Relaxed structures: Pm-3m K3OI(100) on Fm-3m KF(100)

1 cell of K3OI(100) on 2 of KF(100), with [001] along [001]; the film is strained by +0.4% and +0.4% in the plane and +0.0% along its normal. The learned potential PET-MAD placed the film on the substrate, for up to three pairs of terminations. DFT then relaxed up to 6 Å on each side of the interface, with the rest of the substrate held and the rest of the film rigid, and the same atoms of each slab alone.

The interface (14 F, 4 I, 26 K and 4 O atoms), relaxed in r2SCAN+rVV10:
48
Lattice="3.7311 3.7311 0 -3.7311 3.7311 0 0 0 50.4" pbc="T T F"
K 0 0 6.721
K 0 3.731 6.721
F -1.866 5.595 6.744
F 1.865 5.595 6.744
F 0.004 0.005 9.355
K -1.856 1.873 9.368
F 0.004 3.736 9.355
K -1.856 5.604 9.368
K 0 0 12.011
F -1.866 1.866 12.011
F 1.866 1.866 12.011
K 0 3.731 12.011
F 0 0 14.65
K -1.866 1.866 14.65
K 1.866 1.866 14.65
F 0 3.731 14.65
K 0 0 17.288
F -1.866 1.866 17.288
F 1.866 1.866 17.288
K 0 3.731 17.288
F 0 3.725 19.923
K -1.866 5.59 19.935
K 1.864 5.593 19.935
F -0.002 7.457 19.947
K 0.003 3.719 22.445
F -1.865 5.582 22.612
F 1.866 5.587 22.611
K -0.003 7.45 22.734
K -1.874 5.584 25.282
K 1.857 5.585 25.28
O -0.009 7.45 25.378
I -0.012 3.717 27.92
K -0.011 7.449 27.953
K -1.874 5.58 30.578
K 1.844 5.576 30.577
O -0.011 7.45 30.578
I -0.008 3.718 33.208
K -0.013 7.447 33.208
K -1.874 5.58 35.838
K 1.844 5.576 35.837
O -0.011 7.45 35.838
I -0.008 3.718 38.468
K -0.013 7.447 38.468
K -1.873 5.579 41.057
K 1.861 5.58 41.061
O -0.007 7.447 41.12
I -0.007 3.715 43.545
K -0.007 7.441 43.644

The strained slab of Pm-3m K3OI(100) alone (4 I, 12 K and 4 O atoms), relaxed in r2SCAN+rVV10:
20
Lattice="3.7311 3.7311 0 -3.7311 3.7311 0 0 0 32" pbc="T T F"
K -1.882 5.575 6.81
K 1.84 5.573 6.817
O -0.022 7.439 6.945
I -0.018 3.713 9.448
K 3.707 3.712 9.519
K 1.847 1.849 12.124
O 3.71 3.719 12.125
K 1.834 5.576 12.124
I -0.018 3.719 14.755
K 3.708 3.716 14.754
K 1.847 1.849 17.384
O 3.71 3.719 17.385
K 1.834 5.576 17.384
I -0.018 3.719 20.015
K 3.708 3.716 20.014
K 1.848 1.848 22.604
K 1.851 5.58 22.608
O 3.714 3.716 22.667
I -0.017 3.715 25.092
K -0.017 7.441 25.19

The interface (14 F, 4 I, 26 K and 4 O atoms), relaxed in r2SCAN+rVV10:
48
Lattice="3.7311 3.7311 0 -3.7311 3.7311 0 0 0 50.4" pbc="T T F"
K 0 0 6.52
K 0 3.731 6.52
F -1.866 5.595 6.543
F 1.865 5.595 6.543
F 0.004 0.005 9.154
K -1.856 1.873 9.167
F 0.004 3.736 9.154
K -1.856 5.604 9.167
K 0 0 11.81
F -1.866 1.866 11.81
F 1.866 1.866 11.81
K 0 3.731 11.81
F 0 0 14.449
K -1.866 1.866 14.449
K 1.866 1.866 14.449
F 0 3.731 14.449
K 0 0 17.087
F -1.866 1.866 17.087
F 1.866 1.866 17.087
K 0 3.731 17.087
K -1.862 5.588 19.663
F 0.001 3.722 19.754
K 1.874 5.58 19.806
F 0.01 7.447 19.754
F -1.866 5.593 22.134
K -0.002 3.719 22.432
K 0.022 7.434 22.43
F 1.886 5.562 22.676
I -1.764 5.442 25.529
K 1.955 5.458 25.456
K 0.106 3.573 28.049
O 1.968 5.442 27.998
K 0.103 7.308 28.049
I -1.757 5.44 30.647
K 1.968 5.438 30.647
K 0.108 3.571 33.277
O 1.97 5.441 33.277
K 0.094 7.298 33.276
I -1.757 5.44 35.907
K 1.968 5.438 35.907
K 0.108 3.571 38.537
O 1.97 5.441 38.537
K 0.094 7.298 38.536
K 1.964 5.431 41.143
I -1.756 5.434 41.213
O 1.97 5.428 43.717
K 0.104 7.296 43.843
K 0.111 3.564 43.853

The strained slab of Pm-3m K3OI(100) alone (4 I, 12 K and 4 O atoms), relaxed in r2SCAN+rVV10:
20
Lattice="3.7311 3.7311 0 -3.7311 3.7311 0 0 0 32" pbc="T T F"
K 1.983 5.424 6.833
I -1.749 5.425 6.861
O 1.982 5.426 9.341
K 0.118 3.56 9.377
K 0.115 7.289 9.377
I -1.748 5.429 11.977
K 1.978 5.427 11.977
K 0.117 3.56 14.607
O 1.98 5.43 14.607
K 0.104 7.287 14.606
I -1.748 5.429 17.237
K 1.978 5.427 17.237
K 0.117 3.56 19.867
O 1.98 5.43 19.867
K 0.104 7.287 19.866
I -1.746 5.423 22.543
K 1.973 5.42 22.473
O 1.98 5.417 25.047
K 0.121 3.553 25.183
K 0.113 7.284 25.173
